Relaxed surfaces of SbBeLi (P63mc)

Miller indices refer to the conventional cell with roughly a = 4.1 Å, c = 13.5 Å. A slab's termination, or an adsorbate's site, needn't be the most stable one. Unless it was free, the lattice is the bulk crystal's, which may come from another functional.

A (0001) slab (4 Be, 4 Li and 4 Sb atoms), relaxed in r2SCAN+rVV10 with the first 4 atoms held:
12
Lattice="4.1488 0 0 -2.0744 3.593 0 0 0 26.9044" pbc="T T F"
Sb 2.074 1.198 12.211
Be 0 0 13.007
Li 0 2.395 13.897
Sb 0 0 15.569
Li 2.074 1.198 7.277
Sb 0 0 8.765
Be 2.074 1.198 9.672
Li 0 2.395 10.563
Be 0 2.395 16.409
Li 2.074 1.198 17.396
Sb 0 2.395 19.065
Be 0 0 19.226

A (11-20) slab (20 Be, 20 Li and 20 Sb atoms), relaxed in r2SCAN+rVV10:
60
Lattice="7.186 0 0 0 13.514 0 0 0 22.5776" pbc="T T F"
Li 4.833 1.603 6.979
Sb 0.031 6.719 6.995
Li 2.353 8.36 6.979
Sb 7.155 13.476 6.995
Sb 2.416 3.295 7.082
Li 4.762 5.063 7.125
Sb 4.77 10.052 7.082
Li 2.424 11.82 7.125
Be 0.254 4.33 7.322
Be 6.932 11.087 7.322
Be 2.135 0.935 7.468
Be 5.051 7.692 7.468
Sb 5.978 3.348 9.136
Sb 1.208 10.105 9.136
Be 6.042 0.791 9.178
Be 3.575 4.11 9.17
Sb 3.561 6.698 9.181
Be 1.144 7.548 9.178
Be 3.611 10.867 9.17
Sb 3.624 13.455 9.181
Li 1.125 1.98 9.359
Li 1.266 5.103 9.355
Li 6.061 8.737 9.359
Li 5.92 11.86 9.355
Be 2.409 0.805 11.289
Li 4.847 1.717 11.289
Sb 2.443 3.362 11.289
Be 7.185 4.141 11.289
Li 4.767 5.021 11.289
Sb 7.161 6.724 11.289
Be 4.777 7.562 11.289
Li 2.339 8.474 11.289
Sb 4.743 10.119 11.289
Be 0.001 10.898 11.289
Li 2.419 11.778 11.289
Sb 0.025 13.481 11.289
Li 1.125 1.98 13.219
Li 1.266 5.103 13.223
Li 6.061 8.737 13.219
Li 5.92 11.86 13.223
Be 6.042 0.791 13.4
Sb 5.978 3.348 13.441
Be 3.575 4.11 13.408
Sb 3.561 6.698 13.397
Be 1.144 7.548 13.4
Sb 1.208 10.105 13.441
Be 3.611 10.867 13.408
Sb 3.624 13.455 13.397
Be 2.135 0.935 15.109
Be 5.051 7.692 15.109
Be 0.254 4.33 15.256
Be 6.932 11.087 15.256
Sb 2.416 3.295 15.495
Li 4.762 5.063 15.453
Sb 4.77 10.052 15.495
Li 2.424 11.82 15.453
Li 4.833 1.603 15.599
Sb 0.031 6.719 15.583
Li 2.353 8.36 15.599
Sb 7.155 13.476 15.583

A (10-10) slab (12 Be, 12 Li and 12 Sb atoms), relaxed in r2SCAN+rVV10:
36
Lattice="4.1488 0 0 0 13.514 0 0 0 25.0589" pbc="T T F"
Sb 0 0.151 7.002
Be 0 2.455 7.388
Li 2.074 12.035 8.141
Be 2.074 0.982 8.173
Sb 2.074 3.53 8.169
Li 2.074 8.753 8.611
Li 0 5.041 9.189
Li 0 1.578 9.623
Sb 0 10.187 9.587
Be 0 7.796 9.945
Be 2.074 4.186 10.598
Sb 2.074 6.741 10.626
Be 2.074 11.013 10.75
Sb 2.074 0.032 10.78
Sb 0 3.462 11.844
Be 0 0.886 11.972
Li 0 11.878 12.012
Li 0 8.822 12.176
Li 2.074 2.065 12.883
Li 2.074 5.121 13.047
Be 2.074 7.643 13.087
Sb 2.074 10.219 13.215
Be 0 4.256 14.309
Sb 0 6.789 14.279
Sb 0 13.498 14.433
Be 0 10.942 14.46
Be 2.074 1.039 15.114
Li 2.074 8.335 15.436
Sb 2.074 3.43 15.472
Li 2.074 11.798 15.87
Li 0 1.997 16.448
Li 0 5.278 16.918
Be 0 7.738 16.886
Sb 0 10.287 16.89
Be 2.074 9.212 17.671
Sb 2.074 6.908 18.057

A (21-30) slab (32 Be, 32 Li and 32 Sb atoms), relaxed in r2SCAN+rVV10:
96
Lattice="10.9767 0 0 0 13.514 0 0 0 25.1442" pbc="T T F"
Sb 0.007 0.257 7.009
Be 0.288 2.577 7.359
Sb 2.572 3.376 7.438
Li 2.075 11.917 7.667
Li 4.779 1.549 7.847
Be 2.079 1.073 7.919
Li 2.519 8.715 7.889
Li 4.742 5.115 8.034
Sb 4.742 10.142 8.018
Sb 7.111 6.756 8.342
Sb 7.048 0.011 8.385
Be 4.918 7.758 8.41
Be 7.225 4.376 8.719
Be 6.814 11.166 8.668
Li 9.575 11.933 8.729
Li 9.327 8.386 8.774
Be 9.343 0.864 8.874
Sb 9.399 3.377 8.853
Li 0.773 4.915 9.035
Sb 0.734 10.062 9.412
Li 0.548 1.788 9.721
Be 3.156 4.105 9.78
Sb 3.12 6.684 9.772
Be 0.904 7.685 9.757
Be 3.135 10.885 9.825
Sb 3.146 13.485 9.88
Sb 5.535 3.349 10.233
Be 5.543 0.803 10.285
Li 5.528 8.795 10.488
Li 5.379 11.892 10.45
Li 7.899 1.704 10.666
Be 7.795 7.59 10.713
Sb 7.873 10.149 10.693
Li 7.882 5.138 10.896
Be 10.238 4.166 11.12
Sb 10.174 6.717 11.15
Be 10.179 10.936 11.209
Sb 10.192 13.466 11.236
Sb 1.622 3.396 11.644
Be 1.585 0.818 11.711
Li 1.573 11.808 11.695
Li 1.604 8.715 11.867
Li 3.978 1.757 12.125
Li 3.924 5.044 12.072
Be 3.911 7.586 12.127
Sb 3.896 10.141 12.18
Sb 6.253 6.748 12.544
Be 6.276 4.168 12.551
Be 6.269 10.925 12.593
Sb 6.292 13.505 12.6
Be 8.633 0.829 13.017
Sb 8.649 3.384 12.965
Li 8.567 8.514 13.019
Li 8.621 11.801 13.073
Li 10.941 1.958 13.277
Li 10.972 5.051 13.449
Be 10.96 7.575 13.433
Sb 10.922 10.153 13.501
Be 2.366 4.179 13.935
Sb 2.353 6.709 13.908
Be 2.306 10.923 14.024
Sb 2.371 13.474 13.995
Li 4.662 11.895 14.248
Be 4.75 0.833 14.431
Sb 4.671 3.392 14.451
Li 4.646 8.46 14.478
Li 7.017 2.038 14.656
Li 7.166 5.135 14.694
Be 7.002 7.56 14.859
Sb 7.01 10.106 14.911
Be 9.41 4.128 15.319
Sb 9.399 6.728 15.265
Be 0.664 0.928 15.387
Li 1.02 8.545 15.423
Be 9.389 10.862 15.365
Sb 9.424 13.441 15.372
Sb 0.834 3.305 15.732
Li 0.795 11.672 16.109
Be 3.202 7.621 16.271
Sb 3.146 10.134 16.291
Li 3.218 1.629 16.37
Li 2.97 5.176 16.415
Be 5.32 11.133 16.425
Be 5.731 4.409 16.477
Be 7.627 1.001 16.734
Sb 5.434 -0.001 16.802
Sb 5.496 6.768 16.759
Sb 7.803 3.385 17.126
Li 7.803 11.872 17.11
Be 10.465 7.83 17.225
Li 10.025 1.958 17.255
Li 7.766 8.306 17.297
Li 10.47 5.16 17.478
Sb 9.973 10.133 17.706
Be 1.28 9.334 17.785
Sb 1.561 7.014 18.135
